Relaxed crystal structures

Cd2PCl (I-42d), relaxed in r2SCAN:
{"group": "I-42d", "cell": {"a": 5.947, "c": 12.609}, "sites": [["Cd", "8d", 0.199, 0.25, 0.125], ["P", "4a", 0, 0, 0], ["Cl", "4b", 0, 0, 0.5]]}

RuCd2Sb (P42/mnm), relaxed in r2SCAN:
{"group": "P4_2/mnm", "cell": {"a": 6.621, "c": 8.196}, "sites": [["Cd", "8j", 0.1571, 0.1571, 0.2609], ["Sb", "4c", 0, 0.5, 0], ["Ru", "4f", 0.344, 0.344, 0]]}
